Relaxed surfaces of AgGePS (Pca21)

Miller indices refer to the conventional cell with roughly a = 6.7 Å, b = 8.2 Å, c = 6.4 Å. A slab's termination, or an adsorbate's site, needn't be the most stable one. Unless it was free, the lattice is the bulk crystal's, which may come from another functional.

A (010) slab (8 Ag, 8 Ge, 8 P and 8 S atoms), relaxed in r2SCAN:
32
Lattice="6.3559 0 0 0 6.7254 0 0 0 28.2849" pbc="T T F"
S 2.493 0.177 7.094
S 5.671 3.185 7.094
Ag 0.132 0.871 7.579
Ag 3.31 2.492 7.579
Ge 6.111 3.925 9.111
Ge 2.933 6.163 9.111
P 2.147 3.936 9.17
P 5.324 6.152 9.17
P 2.146 0.567 11.03
P 5.324 2.796 11.03
Ge 6.115 0.574 11.066
Ge 2.937 2.789 11.066
Ag 6.271 4.04 12.902
Ag 3.093 6.048 12.902
S 2.428 3.602 13.036
S 5.606 6.486 13.036
S 2.428 0.239 15.249
S 5.606 3.124 15.249
Ag 6.271 0.678 15.383
Ag 3.093 2.685 15.383
Ge 6.115 3.936 17.219
Ge 2.937 6.152 17.219
P 2.146 3.93 17.255
P 5.324 6.158 17.255
P 2.147 0.573 19.115
P 5.324 2.789 19.115
Ge 6.111 0.563 19.174
Ge 2.933 2.8 19.174
Ag 0.132 4.233 20.706
Ag 3.31 5.855 20.706
S 2.493 3.54 21.191
S 5.671 6.548 21.191
